Relaxed structures from a DFT study of interstitial H in amorphous Ga2O3

They can include metastable forms and reference structures, such as a clean host or a free molecule. Learned potentials proposed many of the starting structures, and made any amorphous part.

A periodic cell (Ga72HO108, charge +1), relaxed in r2SCAN:
181
Lattice="12.8758 0 0 0 12.8758 0 0 0 12.8758" pbc="T T T"
O 0.006 3.161 0.049
O 1.66 0.833 0.118
Ga 1.147 7.622 0.066
Ga 11.073 9.449 0.124
O 2.937 3.524 0.18
O 2.555 8.947 0.295
O 7.836 6.211 0.386
O 1.205 11.111 0.359
Ga 11.301 2.23 0.715
O 2.563 6.497 0.822
O 12.67 8.704 0.784
Ga 1.494 2.49 0.866
Ga 3.854 7.849 0.873
O 11.975 0.477 1.016
Ga 4.719 3.13 0.954
O 8.289 12.075 0.965
O 4.61 1.247 1.144
O 10.723 4.409 1.144
Ga 6.953 10.781 1.161
O 6.318 4.085 1.324
Ga 6.69 7.428 1.26
Ga 12.208 5.454 1.393
O 7.615 9.046 1.378
O 9.496 2.098 1.457
O 10.454 9.404 1.883
Ga 8.818 0.518 2.147
Ga 2.637 5.178 2.134
Ga 1.309 10.585 2.107
O 4.859 8.624 2.209
O 5.579 11.442 2.177
O 0.786 4.862 2.393
O 3.838 3.771 2.537
O 11.443 6.73 2.52
Ga 5.469 0.383 2.566
O 11.715 2.387 2.626
Ga 11.98 8.489 2.612
O 1.536 2.364 2.73
O 7.146 1.157 2.783
O 6.311 6.47 2.828
Ga 8.892 9.251 2.82
O 2.833 11.204 2.775
Ga 11.956 0.263 2.876
Ga 7.002 4.744 2.873
Ga 9.978 3.218 3.031
O 0.97 8.881 3.003
O 8.827 4.752 3.078
Ga 4.324 10.322 3.159
O 12.83 11.434 3.151
O 10.149 12.795 3.302
O 3.348 6.335 3.436
Ga 0.09 3.426 3.522
O 8.899 7.551 3.626
O 8.036 10.655 3.57
Ga 10.128 6.024 3.663
Ga 3.152 2.462 3.768
Ga 4.93 7.381 3.816
O 4.403 1.015 3.94
O 11.191 4.406 4.059
O 6.427 3.668 4.285
O 9.212 2.164 4.44
O 11.405 9.123 4.374
Ga 7.364 2.012 4.509
Ga 1.972 8.461 4.492
O 3.761 8.848 4.477
O 12.22 0.91 4.648
O 6.228 8.396 4.76
Ga 12.584 10.499 4.771
O 4.714 11.215 4.862
Ga 10.338 0.693 5.093
O 2.239 1.39 5.133
Ga 7.732 7.418 5.087
O 6.913 0.299 5.248
O 3.111 3.82 5.216
Ga 3.162 5.644 5.206
Ga 7.787 11.449 5.172
O 0.427 3.876 5.303
Ga 3.613 12.77 5.321
O 10.771 6.479 5.41
O 1.751 6.891 5.431
O 4.979 6.101 5.561
O 1.103 9.59 5.676
Ga 10.582 8.264 5.812
Ga 5.233 9.679 5.784
Ga 0.575 0.231 5.93
Ga 11.835 4.943 5.871
O 7.764 5.697 5.892
Ga 6.231 4.531 5.988
O 9.329 12.103 5.955
O 12.062 11.674 6.073
O 2.1 11.973 6.08
Ga 1.706 2.845 6.189
O 8.776 8.476 6.192
O 6.855 10.465 6.482
O 6.834 2.697 6.59
Ga 6.273 0.833 6.881
O 10.361 1.362 6.899
O 4.508 0.424 7.027
O 0.531 1.606 7.162
O 4.56 8.684 7.196
Ga 1.896 10.413 7.207
O 12.804 5.995 7.299
Ga 1.384 7.089 7.261
O 11.305 9.105 7.269
O 11.015 4.186 7.42
O 3.009 6.164 7.539
Ga 5.018 6.89 7.545
Ga 9.304 0.018 7.649
Ga 7.561 9.137 7.624
Ga 8.311 6.069 7.718
O 5.253 4.901 7.754
O 6.913 7.344 7.784
Ga 11.666 10.893 7.779
O 2.375 3.193 7.883
O 7.644 0.658 8.091
Ga 11.01 2.495 8.171
O 1.462 8.662 8.212
O 3.463 10.787 8.248
O 0.557 11.29 8.178
Ga 7.786 2.658 8.332
Ga 3.401 4.582 8.343
O 9.949 6.654 8.339
O 7.74 4.548 8.556
Ga 11.534 5.613 8.609
Ga 3.865 12.569 8.632
O 10.472 11.994 8.714
Ga 1.251 2.022 8.913
Ga 10.569 8.471 8.903
O 8.907 9.228 8.896
Ga 4.559 9.351 9.018
O 6.403 9.889 9.144
O 2.237 0.406 9.231
O 9.395 2.358 9.233
O 12.307 2.267 9.421
O 6.209 2.613 9.399
Ga 5.99 4.453 9.493
O 4.721 7.449 9.49
O 11.975 7.454 9.691
O 11.669 9.963 9.681
Ga 0.451 8.978 9.783
Ga 1.01 12.012 9.784
O 5.231 12.608 9.887
O 4.037 4.415 10.027
O 12.096 4.947 10.259
Ga 7.817 9.729 10.345
O 1.543 3.027 10.521
O 1.476 10.412 10.568
Ga 10.786 11.665 10.639
H 2.285 7.691 10.752
O 4.181 9.74 10.834
O 12.58 12.695 10.828
Ga 5.744 1.569 10.865
O 6.466 5.529 10.908
Ga 12.577 3.283 11.005
Ga 5.792 7.251 10.96
O 1.357 7.75 11.022
Ga 9.113 1.938 11.053
O 9.033 10.839 11.053
O 3.894 1.484 11.219
Ga 3.245 3.249 11.227
O 7.462 8.106 11.159
Ga 5.165 11.265 11.154
Ga 11.583 6.521 11.274
O 7.393 0.949 11.391
O 9.854 5.771 11.361
O 9.863 0.303 11.458
O 10.758 2.801 11.773
O 8.295 3.487 11.929
O 5.45 3.218 12.04
Ga 8.8 7.155 12.001
O 10.379 8.118 11.955
Ga 2.575 10.376 12.037
Ga 8.274 12.276 11.965
O 6.677 10.977 12.137
O 11.393 11.063 12.346
Ga 9.821 4.306 12.439
Ga 6.831 4.469 12.438
O 3.84 11.697 12.41
Ga 12.841 12.322 12.648
O 12.741 6.224 12.692
Ga 3.411 0.533 12.752
O 5.327 7.345 12.786

A periodic cell (Ga72HO108, charge +1), relaxed in HSE06:
181
Lattice="12.8758 0 0 0 12.8758 0 0 0 12.8758" pbc="T T T"
O 0.01 3.143 0.039
O 1.67 0.829 0.135
Ga 1.147 7.622 0.066
Ga 11.078 9.436 0.137
O 2.94 3.516 0.169
O 2.557 8.941 0.273
O 7.836 6.222 0.381
O 1.19 11.103 0.364
Ga 11.311 2.231 0.723
O 2.566 6.504 0.826
O 12.673 8.696 0.798
Ga 1.498 2.487 0.864
Ga 4.719 3.13 0.948
Ga 3.854 7.855 0.864
O 11.978 0.474 1.023
O 8.28 12.088 0.962
O 4.614 1.25 1.147
O 10.738 4.404 1.137
Ga 6.949 10.791 1.162
O 6.309 4.1 1.323
Ga 6.693 7.431 1.253
Ga 12.206 5.463 1.395
O 7.603 9.055 1.391
O 9.508 2.103 1.466
O 10.453 9.391 1.891
Ga 8.815 0.528 2.14
Ga 2.637 5.183 2.132
Ga 1.302 10.588 2.114
O 4.846 8.629 2.206
O 5.585 11.447 2.192
O 0.787 4.868 2.386
O 3.827 3.769 2.523
O 11.445 6.729 2.526
Ga 5.468 0.387 2.569
O 11.721 2.388 2.632
Ga 11.981 8.486 2.623
O 1.538 2.382 2.727
O 7.146 1.158 2.786
O 6.314 6.476 2.818
Ga 8.887 9.248 2.822
O 2.834 11.194 2.761
Ga 11.944 0.251 2.88
Ga 7.007 4.75 2.868
Ga 9.985 3.22 3.034
O 0.968 8.887 3.016
O 8.832 4.754 3.069
Ga 4.322 10.326 3.162
O 12.826 11.428 3.159
O 10.138 12.81 3.3
O 3.363 6.332 3.431
Ga 0.093 3.437 3.514
O 8.899 7.552 3.634
O 8.051 10.65 3.584
Ga 10.128 6.024 3.664
Ga 3.148 2.463 3.765
Ga 4.933 7.391 3.8
O 4.394 1.012 3.936
O 11.191 4.409 4.057
O 6.446 3.676 4.287
O 9.213 2.171 4.441
O 11.415 9.117 4.381
Ga 7.367 2.017 4.503
Ga 1.979 8.465 4.498
O 3.766 8.846 4.471
O 12.209 0.887 4.65
O 6.224 8.383 4.764
Ga 12.59 10.493 4.778
O 4.7 11.208 4.869
Ga 10.332 0.706 5.093
O 2.243 1.396 5.129
Ga 7.732 7.416 5.093
O 6.916 0.31 5.249
O 3.096 3.827 5.201
Ga 3.178 5.645 5.19
Ga 7.793 11.456 5.173
O 0.417 3.87 5.297
Ga 3.61 12.775 5.327
O 10.776 6.476 5.405
O 1.784 6.896 5.442
O 4.98 6.088 5.57
O 1.118 9.598 5.674
Ga 10.582 8.258 5.808
Ga 5.238 9.674 5.781
Ga 0.567 0.228 5.933
Ga 11.836 4.942 5.871
O 7.763 5.7 5.898
Ga 6.236 4.537 5.992
O 9.326 12.124 5.952
O 12.073 11.661 6.082
O 2.094 11.982 6.079
Ga 1.703 2.847 6.18
O 8.78 8.468 6.193
O 6.865 10.454 6.468
O 6.824 2.707 6.595
Ga 6.272 0.848 6.875
O 10.368 1.365 6.907
O 4.513 0.421 7.029
O 0.543 1.606 7.155
O 4.575 8.687 7.199
Ga 1.893 10.423 7.209
O 12.808 6 7.293
Ga 1.396 7.083 7.266
O 11.297 9.105 7.263
O 11.031 4.188 7.424
Ga 9.309 0.026 7.648
O 3.015 6.177 7.577
Ga 5.016 6.892 7.557
Ga 7.563 9.132 7.618
Ga 8.309 6.069 7.722
O 5.25 4.907 7.765
O 6.915 7.343 7.776
Ga 11.665 10.887 7.783
O 2.366 3.207 7.873
O 7.649 0.671 8.075
Ga 11.001 2.504 8.178
O 1.448 8.662 8.205
O 3.463 10.787 8.239
O 0.554 11.283 8.187
Ga 7.778 2.663 8.336
Ga 3.401 4.582 8.346
O 9.951 6.644 8.335
O 7.731 4.551 8.555
Ga 11.544 5.617 8.606
Ga 3.862 12.566 8.63
O 10.461 11.979 8.71
Ga 1.252 2.023 8.9
Ga 10.573 8.461 8.89
O 8.91 9.209 8.89
Ga 4.573 9.358 9.016
O 6.416 9.889 9.135
O 2.231 0.404 9.229
O 9.387 2.365 9.235
O 12.308 2.264 9.413
O 6.21 2.616 9.403
Ga 5.984 4.451 9.496
O 4.743 7.46 9.496
O 11.967 7.447 9.689
O 11.667 9.954 9.672
Ga 0.45 8.985 9.774
Ga 1.005 12.013 9.787
O 5.218 12.61 9.892
O 4.033 4.397 10.028
O 12.094 4.942 10.257
Ga 7.825 9.714 10.33
O 1.539 3.022 10.508
O 1.471 10.416 10.57
Ga 10.771 11.66 10.638
H 2.252 7.655 10.739
O 4.181 9.759 10.82
O 12.571 12.674 10.835
Ga 5.746 1.578 10.869
O 6.454 5.519 10.917
Ga 12.577 3.277 10.998
Ga 5.804 7.246 10.965
O 1.337 7.757 11.022
O 9.011 10.847 11.039
Ga 9.114 1.935 11.053
O 3.901 1.485 11.229
Ga 3.232 3.237 11.221
O 7.474 8.1 11.156
Ga 5.158 11.274 11.161
Ga 11.59 6.516 11.271
O 9.851 0.296 11.449
O 7.392 0.952 11.385
O 9.866 5.768 11.376
O 10.761 2.79 11.776
O 8.306 3.485 11.94
O 5.466 3.207 12.047
Ga 8.81 7.151 12.002
O 10.384 8.111 11.969
Ga 2.568 10.38 12.035
Ga 8.261 12.277 11.961
O 6.664 10.997 12.15
O 11.374 11.049 12.345
Ga 9.835 4.296 12.437
Ga 6.838 4.457 12.439
O 3.827 11.699 12.407
O 12.738 6.231 12.695
Ga 12.817 12.302 12.652
Ga 3.415 0.535 12.758
O 5.332 7.363 12.783

A periodic cell (Ga72HO108, charge -1), relaxed in r2SCAN:
181
Lattice="12.8758 0 0 0 12.8758 0 0 0 12.8758" pbc="T T T"
O 0.051 3.056 0.053
Ga 1.097 7.621 0.13
Ga 10.991 9.498 0.138
O 1.724 0.75 0.159
O 2.979 3.446 0.163
O 2.544 8.878 0.233
O 7.858 6.223 0.294
O 1.189 11.027 0.336
Ga 11.317 2.216 0.715
Ga 3.853 7.802 0.841
O 12.532 8.646 0.807
Ga 1.546 2.424 0.872
Ga 4.747 3.12 0.937
O 2.576 6.465 0.878
O 12.02 0.461 1.026
O 8.299 12.08 0.951
O 4.67 1.229 1.138
Ga 6.959 10.78 1.136
O 10.762 4.331 1.208
Ga 6.692 7.405 1.197
O 6.35 4.077 1.265
O 9.517 2.06 1.446
O 7.577 9.039 1.393
Ga 12.214 5.417 1.528
O 10.405 9.441 1.923
Ga 1.315 10.577 2.104
Ga 8.837 0.498 2.167
Ga 2.64 5.186 2.218
O 4.829 8.614 2.177
O 5.596 11.438 2.169
O 3.859 3.763 2.527
O 0.804 4.814 2.504
Ga 5.503 0.374 2.583
O 11.731 2.348 2.646
O 11.398 6.725 2.561
Ga 11.929 8.494 2.618
O 1.572 2.302 2.739
O 2.858 11.207 2.712
O 7.175 1.151 2.806
Ga 6.986 4.734 2.842
O 6.277 6.45 2.751
Ga 8.841 9.24 2.84
Ga 11.98 0.253 2.882
Ga 9.993 3.224 2.999
O 8.811 4.742 3.05
O 0.971 8.866 2.96
Ga 4.328 10.302 3.135
O 12.852 11.423 3.16
O 10.175 12.774 3.315
O 3.316 6.345 3.499
Ga 0.125 3.34 3.558
O 8.857 7.542 3.632
O 8.041 10.684 3.575
Ga 10.078 6.014 3.696
Ga 3.177 2.471 3.79
Ga 4.928 7.355 3.805
O 4.424 1.013 3.941
O 11.173 4.403 4.062
O 6.431 3.667 4.27
O 9.239 2.155 4.418
O 11.428 9.113 4.381
Ga 7.391 2.022 4.547
Ga 1.974 8.426 4.45
O 3.758 8.852 4.455
O 12.254 0.892 4.656
O 6.236 8.428 4.698
Ga 12.603 10.487 4.783
O 4.719 11.212 4.837
Ga 10.362 0.692 5.097
Ga 7.715 7.448 5.132
O 2.285 1.401 5.18
O 3.086 3.83 5.191
Ga 7.798 11.441 5.193
O 6.93 0.286 5.254
O 0.391 3.799 5.329
Ga 3.167 5.659 5.33
Ga 3.643 12.772 5.329
O 10.74 6.477 5.417
O 1.679 6.889 5.394
O 5.015 6.135 5.461
O 1.136 9.582 5.652
O 7.802 5.696 5.84
Ga 10.568 8.265 5.807
Ga 5.228 9.668 5.761
Ga 0.611 0.211 5.943
Ga 11.834 4.933 5.858
Ga 6.241 4.56 5.962
O 9.347 12.101 5.97
O 8.774 8.579 6.143
O 12.086 11.662 6.082
O 2.134 11.951 6.067
Ga 1.741 2.877 6.237
O 6.831 10.479 6.489
O 6.904 2.666 6.55
Ga 6.313 0.83 6.895
O 10.374 1.378 6.889
O 4.548 0.41 7.031
O 0.567 1.567 7.173
O 12.793 5.98 7.237
Ga 1.37 7.097 7.231
O 4.557 8.661 7.162
O 11.299 9.112 7.246
Ga 1.922 10.385 7.204
O 11.017 4.177 7.422
O 3.038 6.115 7.367
Ga 5.006 6.838 7.507
O 5.409 4.975 7.63
Ga 7.552 9.162 7.639
Ga 9.347 0.02 7.665
Ga 8.257 6.029 7.697
O 6.923 7.374 7.681
Ga 11.708 10.871 7.803
O 2.212 3.359 7.95
O 7.683 0.646 8.105
Ga 11.044 2.492 8.174
O 1.453 8.653 8.211
O 3.496 10.766 8.236
O 0.601 11.302 8.161
Ga 7.821 2.662 8.334
O 9.877 6.645 8.263
O 7.79 4.514 8.586
Ga 11.501 5.65 8.57
Ga 3.906 12.543 8.629
O 10.583 12.067 8.712
Ga 2.635 4.936 8.829
Ga 1.274 2.012 8.904
Ga 10.547 8.455 8.876
O 8.92 9.256 8.876
Ga 4.579 9.303 8.994
O 2.285 0.397 9.222
O 9.433 2.335 9.239
O 6.415 9.868 9.167
O 6.196 2.576 9.331
O 12.327 2.214 9.432
Ga 5.849 4.415 9.356
O 4.722 7.406 9.422
O 11.893 7.352 9.506
H 1.597 5.803 9.566
O 11.688 9.94 9.645
Ga 0.45 8.953 9.818
Ga 1.054 12 9.775
O 3.996 4.34 9.935
O 5.284 12.578 9.879
O 12.161 4.875 10.202
Ga 7.886 9.709 10.382
O 1.531 10.393 10.53
O 1.584 2.954 10.556
Ga 10.785 11.743 10.638
Ga 5.775 1.554 10.822
O 6.387 5.467 10.813
O 4.213 9.694 10.816
O 8.93 11.124 10.773
O 12.634 12.686 10.831
Ga 5.781 7.205 10.899
Ga 12.622 3.228 11.013
Ga 9.173 2.028 11.081
O 7.437 8.047 11.065
Ga 5.212 11.206 11.118
O 3.941 1.42 11.22
Ga 3.316 3.192 11.215
Ga 12.131 6.472 11.185
O 0.726 7.763 11.201
O 7.434 1.052 11.425
O 9.926 0.403 11.552
O 10.255 6.063 11.646
O 10.806 2.884 11.776
O 9.901 8.697 11.838
O 8.418 3.655 11.869
O 5.474 3.198 12.001
Ga 8.867 7.249 11.992
Ga 2.606 10.319 12.002
Ga 8.294 12.366 11.959
O 6.719 10.964 12.126
O 11.366 11.108 12.338
Ga 6.853 4.479 12.354
Ga 9.957 4.452 12.431
O 3.879 11.638 12.39
O 5.328 7.322 12.739
Ga 12.864 12.292 12.65
Ga 3.476 0.477 12.762
O 0.006 6.047 12.856

A periodic cell (Ga72HO108, charge -1), relaxed in HSE06:
181
Lattice="12.8758 0 0 0 12.8758 0 0 0 12.8758" pbc="T T T"
O 0.054 3.052 0.045
Ga 1.095 7.623 0.119
O 1.73 0.758 0.166
O 2.983 3.441 0.15
O 2.546 8.871 0.205
Ga 11.003 9.491 0.151
O 7.855 6.233 0.29
O 1.183 11.032 0.345
Ga 11.326 2.224 0.73
Ga 3.851 7.809 0.834
O 12.548 8.652 0.824
Ga 1.548 2.43 0.869
Ga 4.745 3.123 0.931
O 2.575 6.476 0.887
O 12.022 0.465 1.033
O 8.289 12.095 0.953
O 4.67 1.234 1.141
Ga 6.954 10.794 1.143
O 10.775 4.327 1.198
Ga 6.693 7.411 1.193
O 6.34 4.091 1.264
O 7.566 9.05 1.4
O 9.527 2.068 1.46
Ga 12.213 5.423 1.524
O 10.409 9.431 1.931
Ga 1.306 10.579 2.111
Ga 8.831 0.511 2.163
Ga 2.639 5.197 2.226
O 4.815 8.615 2.178
O 5.598 11.445 2.186
O 3.846 3.764 2.514
O 0.803 4.823 2.498
Ga 5.5 0.382 2.587
O 11.401 6.725 2.561
Ga 11.934 8.49 2.627
O 1.574 2.323 2.734
O 11.736 2.35 2.657
O 6.281 6.457 2.745
O 2.855 11.191 2.706
O 7.172 1.156 2.812
Ga 6.991 4.741 2.837
Ga 8.839 9.239 2.835
Ga 11.966 0.245 2.886
Ga 9.998 3.225 3.008
O 8.816 4.744 3.043
O 0.969 8.875 2.98
Ga 4.325 10.304 3.141
O 12.845 11.421 3.168
O 10.163 12.79 3.312
Ga 0.13 3.353 3.549
O 3.326 6.342 3.506
O 8.86 7.544 3.632
O 8.051 10.677 3.584
Ga 10.081 6.014 3.692
Ga 3.174 2.477 3.788
Ga 4.929 7.358 3.799
O 4.415 1.015 3.938
O 11.173 4.407 4.059
O 6.446 3.678 4.272
O 9.237 2.162 4.426
O 11.438 9.107 4.388
Ga 7.391 2.03 4.548
Ga 1.982 8.435 4.461
O 3.764 8.852 4.454
O 12.24 0.867 4.661
O 6.234 8.419 4.702
Ga 12.606 10.481 4.789
O 4.703 11.208 4.846
Ga 10.355 0.702 5.098
Ga 7.717 7.447 5.128
O 2.29 1.409 5.174
O 3.07 3.841 5.181
Ga 7.802 11.45 5.189
O 6.931 0.294 5.255
O 0.381 3.791 5.324
Ga 3.177 5.664 5.336
Ga 3.637 12.78 5.334
O 10.744 6.474 5.41
O 1.7 6.901 5.405
O 5.02 6.131 5.465
O 1.149 9.595 5.654
O 7.801 5.703 5.842
Ga 10.57 8.257 5.804
Ga 5.234 9.665 5.758
Ga 11.833 4.93 5.857
Ga 0.596 0.205 5.95
Ga 6.246 4.571 5.964
O 9.342 12.12 5.966
O 8.779 8.568 6.138
O 12.092 11.645 6.093
O 2.125 11.964 6.069
Ga 1.737 2.876 6.228
O 6.896 2.672 6.55
O 6.843 10.47 6.473
Ga 6.311 0.84 6.89
O 10.386 1.373 6.901
O 4.551 0.408 7.032
O 0.576 1.564 7.167
O 12.795 5.98 7.23
Ga 1.377 7.09 7.239
O 4.575 8.665 7.166
O 11.295 9.107 7.242
Ga 1.916 10.395 7.208
O 11.029 4.175 7.423
O 3.044 6.115 7.373
Ga 5.017 6.845 7.515
O 5.417 4.986 7.635
Ga 7.56 9.156 7.624
Ga 9.35 0.023 7.663
Ga 8.26 6.029 7.695
O 6.932 7.373 7.677
Ga 11.705 10.859 7.811
O 2.215 3.351 7.94
O 7.686 0.657 8.089
Ga 11.034 2.499 8.182
O 1.443 8.651 8.208
O 3.494 10.767 8.227
O 0.595 11.299 8.169
Ga 7.813 2.666 8.334
O 9.882 6.635 8.253
O 7.786 4.516 8.579
Ga 11.509 5.649 8.566
Ga 3.9 12.54 8.626
O 10.555 12.035 8.714
Ga 2.64 4.924 8.82
Ga 1.274 2.009 8.894
Ga 10.554 8.442 8.864
O 8.927 9.241 8.865
Ga 4.594 9.312 8.994
O 6.43 9.868 9.15
O 2.277 0.391 9.223
O 9.424 2.342 9.24
O 6.195 2.582 9.332
O 12.329 2.214 9.424
Ga 5.847 4.417 9.357
O 4.747 7.42 9.428
H 1.592 5.798 9.548
O 11.885 7.338 9.505
O 11.692 9.925 9.638
Ga 0.454 8.951 9.816
Ga 1.047 11.997 9.779
O 3.992 4.334 9.936
O 5.268 12.582 9.879
O 12.16 4.869 10.203
Ga 7.889 9.693 10.353
O 1.58 2.952 10.543
O 1.527 10.395 10.534
Ga 10.771 11.729 10.645
Ga 5.777 1.566 10.824
O 6.382 5.46 10.821
O 4.216 9.719 10.802
O 8.928 11.081 10.813
O 12.625 12.667 10.837
Ga 5.797 7.201 10.905
Ga 12.621 3.222 11.006
Ga 9.17 2.016 11.078
O 7.452 8.047 11.068
Ga 5.199 11.225 11.129
O 3.948 1.425 11.226
Ga 3.304 3.185 11.208
Ga 12.118 6.468 11.183
O 0.708 7.761 11.196
O 7.432 1.045 11.41
O 9.904 0.382 11.529
O 10.246 6.035 11.635
O 10.808 2.862 11.78
O 8.422 3.64 11.881
O 9.948 8.651 11.859
O 5.488 3.189 12.006
Ga 8.878 7.237 11.992
Ga 2.598 10.329 12.004
Ga 8.274 12.355 11.957
O 6.697 11.002 12.146
O 11.361 11.1 12.343
Ga 9.965 4.432 12.426
Ga 6.859 4.469 12.356
O 3.861 11.648 12.387
O 5.331 7.34 12.738
Ga 12.848 12.284 12.656
Ga 3.476 0.487 12.766
O 12.869 6.062 12.856

A periodic cell (Ga72HO108, charge +1), relaxed in r2SCAN:
181
Lattice="12.8758 0 0 0 12.8758 0 0 0 12.8758" pbc="T T T"
O 1.71 0.806 0.064
O 0.029 3.131 0.052
Ga 1.119 7.656 0.055
O 2.939 3.538 0.193
Ga 11.085 9.465 0.164
O 7.832 6.243 0.41
O 1.192 11.156 0.361
O 2.503 9.048 0.519
Ga 11.316 2.227 0.726
O 2.576 6.512 0.788
Ga 1.52 2.438 0.851
Ga 4.722 3.084 0.944
Ga 3.835 7.885 0.877
O 12.676 8.758 0.863
O 11.999 0.478 1.025
O 8.363 12.054 1.023
O 4.613 1.176 1.085
O 10.742 4.381 1.167
Ga 6.977 10.816 1.248
O 6.303 4.093 1.339
Ga 6.687 7.451 1.304
Ga 12.229 5.427 1.422
O 7.616 9.068 1.399
O 9.508 2.084 1.471
O 10.455 9.419 1.916
Ga 2.659 5.156 2.062
Ga 1.334 10.484 2.065
Ga 8.85 0.515 2.186
O 4.877 8.596 2.244
O 5.561 11.435 2.22
O 0.818 4.834 2.401
O 3.849 3.734 2.526
O 11.467 6.714 2.536
Ga 5.46 0.378 2.556
O 11.727 2.366 2.638
Ga 11.983 8.478 2.64
O 1.543 2.318 2.719
O 7.148 1.132 2.795
Ga 8.898 9.258 2.835
O 2.821 11.166 2.792
Ga 11.995 0.235 2.883
Ga 7.007 4.723 2.885
O 6.363 6.478 2.905
Ga 9.992 3.195 3.042
O 8.83 4.72 3.091
O 0.971 8.85 3.066
O 12.861 11.406 3.134
Ga 4.318 10.307 3.188
O 10.184 12.774 3.329
O 3.361 6.305 3.401
Ga 0.112 3.399 3.521
O 8.903 7.504 3.522
Ga 10.146 5.992 3.644
O 8.004 10.638 3.606
Ga 3.152 2.439 3.757
Ga 4.913 7.376 3.834
O 4.399 0.997 3.93
O 11.202 4.381 4.067
O 6.41 3.645 4.286
O 9.209 2.131 4.439
O 11.427 9.123 4.38
Ga 7.359 1.998 4.513
Ga 1.968 8.467 4.549
O 3.762 8.836 4.515
O 12.252 0.908 4.654
O 6.22 8.385 4.806
Ga 12.609 10.507 4.758
Ga 7.71 7.329 4.935
O 4.72 11.203 4.898
Ga 10.368 0.678 5.104
O 2.25 1.375 5.139
Ga 3.143 5.62 5.147
O 3.131 3.801 5.205
Ga 7.762 11.473 5.191
O 6.886 0.301 5.278
O 0.452 3.882 5.298
Ga 3.608 12.764 5.329
O 10.786 6.455 5.393
O 1.786 6.885 5.475
O 4.942 6.103 5.566
O 1.088 9.594 5.724
Ga 10.655 8.228 5.795
Ga 5.21 9.668 5.822
Ga 11.857 4.937 5.878
O 7.735 5.671 5.851
Ga 0.58 0.223 5.959
Ga 6.193 4.51 5.986
O 8.822 8.437 5.982
O 9.309 12.111 5.973
O 12.041 11.678 6.053
O 2.111 11.966 6.131
Ga 1.725 2.843 6.185
O 6.82 2.706 6.602
O 6.854 10.456 6.554
Ga 6.249 0.859 6.912
O 10.372 1.38 6.902
O 4.489 0.425 7.027
O 0.544 1.627 7.159
O 12.801 6.029 7.293
Ga 1.395 7.112 7.313
O 4.535 8.714 7.255
Ga 7.74 9.038 7.34
O 11.204 9.147 7.27
Ga 1.851 10.424 7.281
O 11.007 4.226 7.434
Ga 5.019 6.897 7.527
O 3.019 6.236 7.648
Ga 9.292 0.054 7.654
Ga 8.296 6.057 7.664
O 6.935 7.388 7.7
O 5.25 4.914 7.752
Ga 11.632 10.918 7.771
O 2.374 3.242 7.878
O 7.636 0.686 8.102
Ga 11.001 2.53 8.177
O 0.503 11.373 8.171
Ga 7.787 2.682 8.342
O 9.898 6.712 8.274
O 1.419 8.705 8.254
Ga 3.388 4.627 8.38
O 3.413 10.802 8.384
O 7.741 4.575 8.55
Ga 11.522 5.681 8.616
Ga 3.83 12.614 8.644
O 10.443 12.016 8.716
O 8.769 9.301 8.821
Ga 1.248 2.079 8.904
Ga 10.496 8.511 8.909
Ga 4.368 9.253 9.095
O 2.213 0.461 9.234
O 9.394 2.374 9.243
O 12.309 2.3 9.414
O 6.224 2.658 9.403
Ga 5.988 4.487 9.498
O 4.874 7.401 9.451
O 11.883 7.439 9.633
O 11.589 9.966 9.675
O 5.962 10.062 9.83
Ga 0.946 12.105 9.78
O 5.267 12.764 9.809
Ga 0.403 8.989 9.88
O 4.053 4.418 10.047
O 12.114 4.972 10.257
Ga 7.752 9.717 10.33
O 1.542 3.068 10.516
O 1.353 10.524 10.571
Ga 10.737 11.673 10.636
H 2.892 8.426 10.805
O 12.504 12.755 10.831
Ga 5.754 1.624 10.862
O 6.484 5.514 10.941
O 3.593 9.124 10.87
Ga 12.579 3.306 11.01
Ga 5.827 7.232 10.997
O 8.938 10.874 11.009
Ga 5.349 11.381 11.021
Ga 9.115 1.946 11.07
O 1.189 7.908 11.133
O 7.513 8.08 11.13
O 3.899 1.512 11.209
Ga 3.231 3.265 11.238
Ga 11.663 6.56 11.279
O 7.392 0.975 11.403
O 9.91 5.801 11.401
O 9.845 0.306 11.492
O 10.773 2.802 11.776
O 8.325 3.503 11.956
Ga 8.843 7.169 12.043
O 10.401 8.158 11.968
Ga 2.436 10.315 12.033
Ga 8.26 12.297 12.024
O 5.475 3.215 12.058
O 3.81 11.6 12.052
O 6.632 11.145 12.285
O 11.355 11.068 12.336
Ga 9.863 4.32 12.442
Ga 6.853 4.464 12.465
Ga 12.802 12.319 12.627
Ga 3.44 0.434 12.651
O 12.731 6.221 12.748
O 5.341 7.413 12.803
